Relaxed structures from a DFT study of the Σ31 (7-32)[11-2] symmetric tilt grain boundary in CsCl-type IrAl

They can include metastable forms and reference structures, such as a clean host or a free molecule. Learned potentials proposed many of the starting structures, and made any amorphous part.

One form of the boundary (66 Al and 66 Ir atoms), relaxed in r2SCAN:
132
Lattice="7.3328 0 0 2.4443 9.6231 0 0 0 26.0932" pbc="T T T"
Ir 9.13 8.414 0.139
Al 7.924 3.604 0.179
Al 4.282 9.192 0.512
Ir 3.06 4.389 0.563
Ir 4.249 0.361 0.953
Al 5.472 5.181 1.004
Al 6.692 1.134 1.32
Ir 7.926 5.94 1.287
Ir 1.841 1.896 1.673
Al 3.07 6.718 1.685
Al 4.262 2.71 2.147
Ir 5.496 7.522 2.116
Ir 6.714 3.46 2.407
Al 7.928 8.267 2.476
Ir 3.091 9.061 2.717
Al 1.896 4.251 2.791
Ir 4.295 5.074 3.308
Al 2.989 0.196 3.43
Ir 5.472 0.978 3.581
Al 6.721 5.82 3.658
Ir 1.903 6.626 3.918
Al 0.702 1.717 3.966
Ir 3.099 2.559 4.4
Al 4.272 7.378 4.68
Al 5.55 3.337 4.757
Ir 6.741 8.137 4.787
Ir 8.04 4.085 4.876
Al 9.342 8.969 4.875
Al 4.369 0.871 6.117
Ir 6.819 1.599 6.121
Ir 5.598 5.592 6.124
Al 8.164 6.359 6.129
Al 3.143 4.546 6.167
Ir 4.436 9.469 6.565
Ir 8.07 4.024 7.377
Al 9.282 8.856 7.359
Al 5.58 3.305 7.502
Ir 6.813 8.058 7.516
Al 4.298 7.228 7.658
Ir 3.155 2.483 7.844
Al 0.769 1.642 8.238
Ir 1.93 6.513 8.352
Al 6.758 5.744 8.609
Ir 5.548 0.924 8.677
Al 3.105 0.135 8.909
Ir 4.334 4.979 8.97
Al 1.936 4.166 9.469
Ir 3.156 8.977 9.476
Al 7.986 8.191 9.788
Ir 6.766 3.387 9.85
Al 4.316 2.632 10.116
Ir 5.549 7.435 10.156
Ir 1.9 1.822 10.558
Al 3.124 6.636 10.571
Al 6.763 1.064 10.918
Ir 7.977 5.863 10.982
Ir 4.312 0.287 11.302
Al 5.526 5.097 11.269
Ir 3.108 4.308 11.703
Al 4.344 9.119 11.73
Al 7.977 3.529 12.081
Ir 9.203 8.347 12.08
Al 6.738 7.575 12.445
Ir 5.511 2.765 12.466
Ir 4.317 6.78 12.839
Al 3.094 1.971 12.865
Ir 0.647 1.209 13.186
Al 1.853 6.019 13.225
Al 5.495 0.431 13.558
Ir 6.717 5.234 13.61
Ir 5.528 9.262 13.999
Al 4.305 4.442 14.051
Ir 1.851 3.683 14.334
Al 3.085 8.489 14.367
Al 6.707 2.905 14.731
Ir 7.937 7.727 14.72
Ir 4.281 2.101 15.163
Al 5.515 6.913 15.194
Al 1.849 1.356 15.522
Ir 3.063 6.163 15.454
Ir 6.687 0.562 15.764
Al 7.881 5.372 15.838
Ir 5.482 4.549 16.355
Al 6.788 9.427 16.476
Ir 4.305 8.645 16.628
Al 3.057 3.803 16.704
Ir 7.874 2.997 16.964
Al 9.075 7.906 17.012
Ir 6.678 7.064 17.447
Al 5.505 2.245 17.726
Ir 3.036 1.486 17.833
Al 4.227 6.286 17.803
Al 0.435 0.654 17.921
Ir 1.737 5.538 17.922
Al 1.613 3.264 19.176
Ir 4.179 4.031 19.171
Al 6.634 5.077 19.213
Ir 2.958 8.024 19.168
Al 5.408 8.752 19.163
Ir 5.341 0.154 19.612
Al 0.496 0.767 20.405
Ir 1.707 5.599 20.424
Al 4.197 6.318 20.548
Ir 2.964 1.565 20.563
Al 5.479 2.395 20.705
Ir 6.622 7.14 20.891
Al 9.008 7.981 21.285
Ir 7.847 3.11 21.398
Al 3.019 3.879 21.655
Ir 4.229 8.699 21.723
Ir 5.443 4.645 22.016
Al 6.672 9.488 21.956
Ir 6.621 0.646 22.523
Al 7.841 5.457 22.516
Al 1.791 1.432 22.835
Ir 3.011 6.236 22.897
Ir 4.228 2.188 23.202
Al 5.461 6.991 23.163
Al 6.653 2.987 23.617
Ir 7.877 7.801 23.604
Ir 1.8 3.76 24.028
Al 3.014 8.559 23.965
Al 4.251 4.526 24.315
Ir 5.465 9.336 24.349
Ir 6.669 5.315 24.75
Al 5.433 0.504 24.776
Ir 0.574 1.276 25.126
Al 1.8 6.094 25.128
Al 3.039 2.048 25.491
Ir 4.266 6.858 25.513
Ir 5.46 2.843 25.885
Al 6.683 7.652 25.912

One form of the boundary (64 Al and 64 Ir atoms), relaxed in r2SCAN:
128
Lattice="7.3328 0 0 2.4443 9.6231 0 0 0 25.2634" pbc="T T T"
Ir 1.893 5.021 0.114
Al 0.679 0.221 0.153
Ir 3.127 0.984 0.494
Al 4.348 5.79 0.529
Al 5.597 1.771 0.898
Ir 6.809 6.585 0.896
Ir 0.705 2.544 1.286
Al 1.904 7.354 1.334
Ir 4.369 8.141 1.624
Al 3.159 3.322 1.658
Ir 5.594 4.087 2.046
Al 6.819 8.934 2.083
Ir 6.805 0.1 2.452
Al 8.01 4.896 2.504
Ir 3.124 5.64 2.701
Al 1.947 0.815 2.833
Ir 4.438 1.658 3.16
Al 5.668 6.352 3.151
Ir 8.036 7.232 3.61
Al 6.808 2.47 3.685
Ir 1.979 3.192 3.833
Al 3.155 8.029 3.849
Ir 5.698 8.66 4.282
Ir 6.884 4.708 4.935
Ir 0.701 0.764 5.143
Al 4.399 3.719 5.135
Al 1.976 5.569 5.118
Al 8.031 9.602 5.065
Al 3.131 1.314 5.221
Ir 4.333 6.27 5.156
Ir 1.854 3.332 6.442
Al 3.214 8.166 6.425
Al 6.714 2.613 6.544
Ir 7.917 7.42 6.508
Al 5.579 6.711 7.108
Ir 4.323 1.931 7.186
Al 1.817 0.999 7.499
Ir 3.006 5.822 7.546
Al 7.883 5.093 7.694
Ir 6.672 0.268 7.763
Al 6.651 9.152 7.999
Ir 5.507 4.352 8.226
Al 3.043 3.543 8.624
Ir 4.262 8.347 8.668
Al 9.115 7.558 8.883
Ir 7.911 2.75 8.98
Ir 6.714 6.827 9.339
Al 5.498 1.987 9.372
Al 4.237 6.002 9.733
Ir 3.013 1.187 9.78
Al 0.541 0.421 10.09
Ir 1.775 5.237 10.128
Ir 7.9 9.269 10.45
Al 6.675 4.466 10.454
Ir 4.22 3.676 10.901
Al 5.458 8.492 10.887
Al 1.766 2.9 11.242
Ir 2.99 7.71 11.265
Ir 6.664 2.122 11.641
Al 7.9 6.938 11.635
Al 4.216 1.334 12.007
Ir 5.444 6.157 11.998
Ir 1.756 0.568 12.416
Al 2.983 5.389 12.424
Ir 7.885 4.602 12.745
Al 9.098 9.402 12.784
Ir 6.65 8.639 13.126
Al 5.429 3.833 13.161
Ir 2.968 3.038 13.528
Al 4.18 7.852 13.53
Ir 9.072 7.079 13.918
Al 7.873 2.269 13.966
Ir 5.408 1.482 14.256
Al 6.618 6.301 14.29
Al 2.958 0.69 14.715
Ir 4.183 5.536 14.678
Al 1.767 4.727 15.136
Ir 2.972 9.523 15.084
Ir 6.653 3.983 15.333
Al 7.83 8.808 15.464
Al 4.109 3.271 15.783
Ir 5.339 7.965 15.792
Ir 1.741 2.391 16.241
Al 2.969 7.153 16.316
Al 6.623 1.594 16.481
Ir 7.798 6.431 16.465
Ir 4.079 0.963 16.914
Ir 2.893 4.915 17.567
Al 1.746 0.021 17.696
Al 7.801 4.054 17.75
Ir 5.444 3.353 17.788
Al 5.378 5.904 17.767
Ir 9.076 8.859 17.775
Al 6.646 8.309 17.853
Al 6.563 1.457 19.057
Ir 1.86 2.203 19.14
Ir 7.923 6.291 19.074
Al 3.063 7.01 19.175
Al 4.198 2.912 19.739
Ir 5.454 7.692 19.818
Al 7.96 8.624 20.131
Ir 6.772 3.801 20.178
Al 1.894 4.53 20.326
Ir 3.105 9.355 20.395
Al 3.126 0.471 20.631
Ir 4.27 5.272 20.857
Ir 5.515 1.276 21.299
Al 6.734 6.08 21.256
Al 0.662 2.065 21.515
Ir 1.866 6.873 21.612
Ir 3.063 2.796 21.971
Al 4.279 7.636 22.003
Al 5.54 3.621 22.364
Ir 6.765 8.436 22.412
Al 9.236 9.202 22.722
Ir 8.002 4.386 22.76
Ir 1.877 0.355 23.082
Al 3.102 5.157 23.085
Al 4.319 1.131 23.519
Ir 5.557 5.947 23.533
Ir 6.787 1.913 23.897
Al 8.011 6.723 23.874
Al 1.877 2.685 24.267
Ir 3.113 7.501 24.272
Ir 4.333 3.466 24.63
Al 5.561 8.29 24.638
Ir 8.021 9.055 25.047
Al 6.794 4.234 25.056

One form of the boundary (64 Al and 64 Ir atoms), relaxed in r2SCAN:
128
Lattice="7.3328 0 0 2.4443 9.6231 0 0 0 25.2636" pbc="T T T"
Ir 6.799 4.244 0.219
Al 8.016 9.047 0.227
Ir 0.67 0.211 0.548
Al 1.901 5.034 0.588
Ir 4.349 5.797 0.929
Al 3.126 0.98 0.964
Ir 5.587 1.774 1.331
Al 6.819 6.583 1.333
Ir 1.927 7.356 1.721
Al 0.682 2.544 1.769
Ir 3.147 3.331 2.059
Al 4.381 8.134 2.093
Al 5.597 4.123 2.518
Ir 6.816 8.9 2.481
Al 6.788 0.086 2.939
Ir 8.027 4.913 2.887
Ir 1.902 0.83 3.136
Al 3.169 5.628 3.267
Al 4.446 1.542 3.585
Ir 5.66 6.47 3.595
Ir 6.814 2.421 4.044
Al 8.03 7.282 4.12
Al 1.932 3.218 4.284
Ir 3.201 8.004 4.268
Ir 4.475 3.849 4.717
Ir 8.106 9.52 5.37
Al 6.808 4.792 5.501
Al 0.754 0.758 5.553
Ir 3.111 1.459 5.591
Ir 1.923 5.576 5.578
Al 5.621 8.531 5.571
Al 4.353 6.126 5.655
Ir 6.696 2.608 6.944
Al 1.992 3.354 6.86
Ir 3.076 8.143 6.877
Al 7.936 7.424 6.978
Al 4.357 1.899 7.542
Ir 5.546 6.741 7.621
Al 3.04 5.81 7.934
Ir 1.784 1.01 7.981
Al 6.661 0.281 8.129
Ir 7.895 5.079 8.198
Al 5.43 4.34 8.434
Ir 6.73 9.162 8.661
Ir 3.04 3.535 9.103
Al 4.265 8.353 9.059
Al 7.893 2.746 9.318
Ir 9.133 7.561 9.415
Ir 5.492 2.015 9.774
Al 6.72 6.798 9.807
Al 3.015 1.19 10.168
Ir 4.235 5.998 10.215
Al 1.763 5.232 10.525
Ir 0.554 0.425 10.563
Ir 6.678 4.456 10.885
Al 7.897 9.277 10.889
Al 4.236 3.68 11.323
Ir 5.443 8.486 11.336
Ir 1.768 2.897 11.7
Al 2.988 7.711 11.677
Al 6.678 2.125 12.07
Ir 7.887 6.932 12.076
Ir 4.222 1.345 12.433
Al 5.438 6.144 12.442
Al 1.761 0.576 12.859
Ir 2.978 5.379 12.851
Al 7.876 4.59 13.219
Ir 9.107 9.412 13.18
Ir 5.428 3.826 13.561
Al 6.651 8.643 13.596
Al 2.958 3.04 13.965
Ir 4.19 7.849 13.963
Ir 7.85 2.267 14.353
Al 9.095 7.079 14.401
Al 5.396 1.489 14.725
Ir 6.63 6.292 14.69
Ir 2.961 0.723 15.112
Al 4.18 5.5 15.15
Ir 1.75 4.711 15.519
Al 2.989 9.537 15.571
Ir 7.875 8.793 15.768
Al 6.608 3.995 15.899
Ir 4.117 3.153 16.227
Al 5.332 8.082 16.217
Ir 2.964 7.202 16.676
Al 1.747 2.341 16.752
Ir 6.576 1.619 16.9
Al 7.845 6.405 16.916
Ir 5.302 5.774 17.348
Ir 1.671 0.103 18.002
Al 2.969 4.831 18.133
Al 4.156 1.092 18.203
Ir 7.854 4.047 18.21
Ir 6.666 8.164 18.223
Al 9.023 8.865 18.185
Al 5.425 3.497 18.287
Ir 6.701 1.48 19.509
Al 7.785 6.269 19.492
Al 1.841 2.199 19.61
Ir 3.081 7.015 19.575
Al 5.42 7.724 20.174
Ir 4.231 2.882 20.252
Al 6.737 3.813 20.566
Ir 7.993 8.614 20.613
Ir 1.882 4.544 20.83
Al 3.116 9.343 20.761
Al 4.348 5.283 21.066
Ir 3.047 0.461 21.292
Al 5.512 1.27 21.691
Ir 6.737 6.088 21.735
Al 1.884 6.877 21.95
Ir 0.644 2.062 22.047
Al 3.057 2.825 22.438
Ir 4.285 7.608 22.406
Ir 5.542 3.626 22.847
Al 6.762 8.434 22.799
Al 8.014 4.391 23.157
Ir 9.224 9.198 23.195
Al 1.88 0.346 23.521
Ir 3.099 5.167 23.517
Ir 4.335 1.137 23.968
Al 5.541 5.943 23.954
Al 6.789 1.912 24.309
Ir 8.009 6.726 24.332
Ir 1.89 2.691 24.707
Al 3.099 7.498 24.702
Al 4.339 3.479 25.073
Ir 5.555 8.279 25.065

One form of the boundary (64 Al and 64 Ir atoms), relaxed in r2SCAN:
128
Lattice="7.3328 0 0 2.4443 9.6231 0 0 0 25.4382" pbc="T T T"
Ir 6.054 4.112 0.357
Al 7.287 8.908 0.37
Ir 7.282 0.081 0.739
Al 8.491 4.895 0.761
Al 2.389 0.861 1.126
Ir 3.589 5.655 1.101
Ir 4.867 1.643 1.499
Al 6.05 6.427 1.54
Al 7.293 2.438 1.915
Ir 8.511 7.213 1.907
Ir 2.401 3.209 2.231
Al 3.604 7.965 2.308
Ir 6.073 8.762 2.596
Al 4.881 3.969 2.652
Al 8.582 9.556 2.989
Ir 7.317 4.766 3.056
Ir 1.193 0.717 3.347
Al 2.415 5.521 3.544
Al 3.676 1.546 3.704
Ir 4.875 6.251 3.76
Ir 6.139 2.334 4.221
Al 7.233 7.063 4.331
Al 1.193 3.092 4.606
Ir 2.361 7.838 4.578
Al 4.823 8.515 4.819
Ir 3.729 3.795 4.914
Ir 7.374 9.492 5.112
Al 7.316 0.565 5.708
Al 5.966 4.791 5.727
Ir 2.478 1.291 5.807
Ir 8.452 5.37 5.783
Al 4.921 2.079 6.662
Al 6.163 8.982 7.04
Ir 7.398 2.779 7.1
Al 2.578 3.551 7.087
Al 8.663 7.644 7.067
Ir 3.745 8.497 7.097
Ir 6.301 6.601 7.745
Al 3.8 6.034 8.001
Ir 2.592 1.215 8.376
Al 7.408 0.521 8.482
Ir 1.337 5.239 8.497
Al 6.149 4.328 8.715
Ir 7.497 9.248 9.017
Ir 3.771 3.695 9.299
Al 4.988 8.428 9.327
Al 1.269 2.936 9.614
Ir 2.529 7.697 9.637
Ir 6.202 2.123 10.029
Al 7.418 6.915 9.998
Ir 4.98 6.129 10.41
Al 3.795 1.363 10.472
Al 2.532 5.365 10.749
Ir 1.305 0.566 10.848
Ir 7.421 4.603 11.153
Al 8.666 9.401 11.205
Al 4.977 3.814 11.552
Ir 6.179 8.612 11.607
Al 3.721 7.837 11.904
Ir 2.512 3.045 11.981
Al 7.401 2.269 12.307
Ir 8.625 7.06 12.307
Ir 4.964 1.487 12.713
Al 6.173 6.279 12.686
Al 2.49 0.716 13.089
Ir 3.723 5.511 13.077
Al 1.286 4.728 13.48
Ir 2.495 9.542 13.458
Ir 6.188 3.968 13.82
Al 7.388 8.762 13.845
Ir 4.911 7.98 14.218
Al 3.727 3.197 14.26
Ir 1.267 2.41 14.626
Al 2.484 7.185 14.634
Al 6.173 1.658 15.027
Ir 7.376 6.414 14.95
Ir 3.704 0.861 15.315
Al 4.896 5.654 15.371
Al 1.195 0.067 15.708
Ir 2.46 4.857 15.775
Ir 8.584 8.906 16.066
Al 7.363 4.102 16.263
Al 6.101 8.077 16.423
Ir 4.902 3.372 16.48
Ir 3.639 7.289 16.94
Al 2.544 2.56 17.05
Ir 7.416 1.785 17.297
Al 8.584 6.531 17.325
Al 4.954 1.108 17.538
Ir 6.048 5.828 17.633
Ir 2.403 0.131 17.831
Al 3.811 4.832 18.446
Al 2.461 9.058 18.427
Ir 1.325 4.253 18.502
Ir 7.299 8.332 18.526
Al 4.856 7.544 19.381
Al 3.614 0.641 19.759
Ir 6.032 1.126 19.816
Al 1.114 1.979 19.786
Al 7.199 6.072 19.807
Ir 2.379 6.844 19.819
Ir 3.476 3.022 20.464
Al 5.977 3.589 20.72
Ir 7.185 8.408 21.095
Ir 8.441 4.384 21.216
Al 2.369 9.102 21.201
Al 3.628 5.296 21.434
Ir 2.28 0.375 21.736
Al 4.789 1.195 22.046
Ir 6.006 5.928 22.018
Al 8.508 6.687 22.334
Ir 7.248 1.926 22.356
Al 2.359 2.708 22.717
Ir 3.575 7.5 22.748
Ir 4.797 3.494 23.129
Al 5.982 8.26 23.191
Al 7.245 4.258 23.469
Ir 8.472 9.057 23.567
Al 1.111 0.222 23.925
Ir 2.356 5.021 23.872
Ir 3.598 1.011 24.326
Al 4.8 5.809 24.271
Al 6.056 1.787 24.623
Ir 7.265 6.578 24.7
Ir 1.152 2.563 25.026
Al 2.376 7.355 25.026
Al 3.604 3.344 25.405
Ir 4.813 8.136 25.432

The cleaved cell (66 Al and 66 Ir atoms), relaxed in r2SCAN:
132
Lattice="7.3328 0 0 2.4443 9.6231 0 0 0 39.0932" pbc="T T F"
Ir 6.815 1.476 6.591
Al 4.39 0.761 6.754
Ir 4.357 9.612 7.205
Al 9.257 8.714 7.371
Ir 7.992 3.923 7.613
Al 5.56 3.299 7.765
Ir 6.79 8.124 7.887
Al 4.325 7.253 8.065
Ir 3.222 2.47 8.235
Al 0.761 1.678 8.634
Ir 1.907 6.502 8.597
Al 6.764 5.748 8.743
Ir 5.617 0.913 9.056
Al 3.139 0.156 9.328
Ir 4.376 4.974 9.295
Al 1.95 4.187 9.666
Ir 3.121 8.97 9.781
Ir 6.782 3.4 10.149
Al 8.01 8.159 10.052
Al 4.342 2.631 10.441
Ir 5.544 7.414 10.484
Al 3.092 6.626 10.804
Ir 1.905 1.843 10.901
Al 6.792 1.06 11.249
Ir 7.966 5.845 11.266
Ir 4.33 0.278 11.622
Al 5.515 5.098 11.555
Ir 3.094 4.306 12.02
Al 4.337 9.108 12.002
Al 7.985 3.535 12.375
Ir 9.202 8.332 12.382
Al 6.741 7.564 12.734
Ir 5.527 2.768 12.766
Ir 4.308 6.773 13.134
Al 3.104 1.969 13.17
Ir 0.655 1.205 13.502
Al 1.851 6.011 13.505
Al 5.505 0.422 13.861
Ir 6.716 5.227 13.909
Al 4.299 4.443 14.335
Ir 5.529 9.256 14.296
Ir 1.848 3.676 14.65
Al 3.087 8.482 14.655
Al 6.711 2.899 15.031
Ir 7.939 7.719 15.018
Ir 4.286 2.098 15.46
Al 5.51 6.91 15.476
Al 1.853 1.35 15.824
Ir 3.06 6.158 15.75
Ir 6.691 0.557 16.066
Al 7.879 5.369 16.13
Ir 5.48 4.544 16.65
Al 6.789 9.421 16.759
Ir 4.308 8.64 16.921
Al 3.057 3.798 16.999
Ir 7.869 2.994 17.272
Al 9.078 7.904 17.309
Ir 6.686 7.061 17.729
Al 5.504 2.234 18.021
Ir 3.041 1.478 18.131
Al 4.23 6.286 18.092
Al 0.438 0.647 18.219
Ir 1.736 5.533 18.215
Al 1.625 3.263 19.473
Ir 4.19 4.038 19.457
Al 6.648 5.074 19.501
Ir 2.971 8.026 19.46
Al 5.425 8.752 19.456
Ir 5.362 0.176 19.946
Al 0.509 0.775 20.701
Ir 1.717 5.604 20.715
Al 4.209 6.32 20.837
Ir 2.975 1.571 20.864
Al 5.488 2.413 21.007
Ir 6.632 7.143 21.184
Al 9.016 7.987 21.577
Ir 7.855 3.117 21.693
Al 3.024 3.884 21.953
Ir 4.235 8.702 22.015
Ir 5.448 4.65 22.314
Al 6.672 9.491 22.267
Ir 6.626 0.65 22.818
Al 7.85 5.462 22.805
Al 1.793 1.436 23.135
Ir 3.015 6.242 23.184
Ir 4.231 2.193 23.501
Al 5.466 6.999 23.459
Al 6.66 2.988 23.911
Ir 7.889 7.807 23.906
Ir 1.798 3.762 24.317
Al 3.02 8.567 24.262
Al 4.25 4.533 24.616
Ir 5.46 9.343 24.643
Ir 6.679 5.321 25.034
Al 5.435 0.508 25.074
Ir 0.567 1.271 25.426
Al 1.815 6.099 25.419
Al 3.031 2.055 25.798
Ir 4.262 6.877 25.792
Ir 5.473 2.842 26.172
Al 6.689 7.664 26.191
Al 7.934 3.603 26.576
Ir 9.147 8.429 26.559
Ir 3.048 4.394 26.927
Al 4.263 9.207 26.958
Ir 4.25 0.366 27.322
Al 5.496 5.186 27.324
Ir 7.947 5.957 27.679
Al 6.702 1.125 27.755
Ir 1.819 1.889 28.063
Al 3.073 6.749 28.089
Ir 5.493 7.539 28.447
Al 4.272 2.698 28.484
Ir 6.723 3.463 28.804
Al 7.944 8.287 28.854
Al 1.866 4.255 29.21
Ir 3.104 9.093 29.277
Ir 4.31 5.055 29.519
Al 3.047 0.236 29.875
Al 6.78 5.779 29.944
Ir 5.532 1.025 29.996
Ir 1.97 6.634 30.366
Al 0.659 1.795 30.494
Ir 3.101 2.618 30.649
Al 4.331 7.381 30.878
Ir 6.765 8.047 31.044
Al 5.593 3.253 31.23
Ir 8.071 4.14 31.392
Al 9.015 8.904 31.368
Al 3.138 4.839 31.895
Ir 5.53 5.572 32.043
Al 7.832 6.331 32.502

The cleaved cell (66 Al and 66 Ir atoms), relaxed in r2SCAN:
132
Lattice="7.3328 0 0 2.4443 9.6231 0 0 0 39.0932" pbc="T T F"
Al 7.903 6.242 7.091
Ir 6.863 1.525 7.184
Al 4.439 0.765 7.336
Ir 5.565 5.549 7.498
Al 3.165 4.77 7.694
Ir 1.991 0.075 7.806
Al 9.297 8.839 8.022
Ir 8.117 4.019 8.105
Al 5.583 3.264 8.344
Ir 6.874 8.082 8.422
Al 4.348 7.35 8.609
Ir 3.207 2.494 8.84
Al 0.761 1.704 9.244
Ir 1.955 6.54 9.212
Al 6.815 5.694 9.597
Ir 5.587 0.918 9.665
Al 3.135 0.128 9.958
Ir 4.335 4.972 10.026
Al 1.899 4.17 10.329
Ir 3.115 8.963 10.403
Al 7.992 8.193 10.692
Ir 6.773 3.381 10.777
Al 4.328 2.629 11.08
Ir 5.551 7.421 11.117
Ir 1.899 1.828 11.531
Al 3.114 6.644 11.495
Al 6.785 1.049 11.88
Ir 7.993 5.863 11.902
Ir 4.325 0.282 12.265
Al 5.54 5.092 12.254
Al 4.332 9.112 12.65
Ir 3.1 4.309 12.651
Al 7.985 3.531 13.019
Ir 9.198 8.334 13.031
Ir 5.523 2.758 13.42
Al 6.741 7.569 13.387
Al 3.1 1.972 13.816
Ir 4.315 6.78 13.794
Ir 0.648 1.201 14.144
Al 1.862 6.01 14.168
Al 5.501 0.42 14.516
Ir 6.726 5.229 14.556
Ir 5.528 9.258 14.942
Al 4.301 4.439 14.988
Ir 1.852 3.676 15.284
Al 3.086 8.486 15.312
Al 6.711 2.899 15.681
Ir 7.939 7.717 15.669
Ir 4.285 2.094 16.113
Al 5.516 6.908 16.137
Ir 3.065 6.158 16.404
Al 1.855 1.35 16.472
Ir 6.69 0.556 16.718
Al 7.884 5.363 16.787
Ir 5.482 4.541 17.298
Al 6.792 9.419 17.418
Ir 4.311 8.64 17.573
Al 3.059 3.797 17.65
Ir 7.877 2.991 17.913
Al 9.079 7.902 17.96
Ir 6.686 7.056 18.386
Al 5.512 2.24 18.683
Ir 3.047 1.48 18.783
Al 4.233 6.28 18.751
Al 0.445 0.648 18.871
Ir 1.743 5.533 18.87
Al 1.618 3.261 20.121
Ir 4.186 4.035 20.126
Ir 2.966 8.024 20.112
Al 5.418 8.751 20.109
Al 6.641 5.073 20.164
Ir 5.353 0.172 20.599
Al 0.497 0.771 21.354
Ir 1.704 5.6 21.369
Ir 2.964 1.567 21.514
Al 4.195 6.32 21.497
Al 5.477 2.406 21.665
Ir 6.621 7.145 21.837
Al 9.008 7.982 22.228
Ir 7.842 3.115 22.337
Al 3.015 3.881 22.604
Ir 4.224 8.701 22.669
Al 6.661 9.489 22.919
Ir 5.44 4.65 22.965
Ir 6.615 0.646 23.467
Al 7.837 5.463 23.46
Al 1.784 1.434 23.784
Ir 3.002 6.24 23.84
Al 5.452 6.997 24.116
Ir 4.224 2.192 24.155
Al 6.651 2.985 24.561
Ir 7.877 7.805 24.552
Al 3.011 8.561 24.918
Ir 1.787 3.759 24.955
Al 4.241 4.533 25.266
Ir 5.453 9.34 25.292
Al 5.429 0.505 25.731
Ir 6.663 5.315 25.684
Ir 0.56 1.271 26.067
Al 1.796 6.099 26.08
Al 3.028 2.049 26.444
Ir 4.248 6.868 26.451
Ir 5.468 2.846 26.83
Al 6.684 7.655 26.839
Al 7.928 3.606 27.215
Ir 9.139 8.426 27.205
Ir 3.039 4.388 27.566
Al 4.255 9.202 27.597
Ir 4.244 0.357 27.982
Al 5.465 5.19 28.021
Ir 7.913 5.941 28.321
Al 6.689 1.132 28.403
Ir 1.812 1.898 28.692
Al 3.042 6.729 28.768
Al 4.276 2.69 29.135
Ir 5.476 7.532 29.072
Ir 6.728 3.479 29.431
Al 7.954 8.253 29.5
Al 1.9 4.266 29.846
Ir 3.095 9.099 29.887
Ir 4.346 5.052 30.26
Al 3.041 0.285 30.485
Ir 5.566 1.02 30.671
Al 6.721 5.827 30.761
Ir 1.923 6.579 30.993
Al 0.657 1.773 31.071
Ir 3.123 2.634 31.284
Al 4.307 7.328 31.407
Ir 6.702 8.114 31.602
Al 5.578 3.325 31.756
Ir 8.006 4.081 31.909
Al 9.045 8.804 32.002
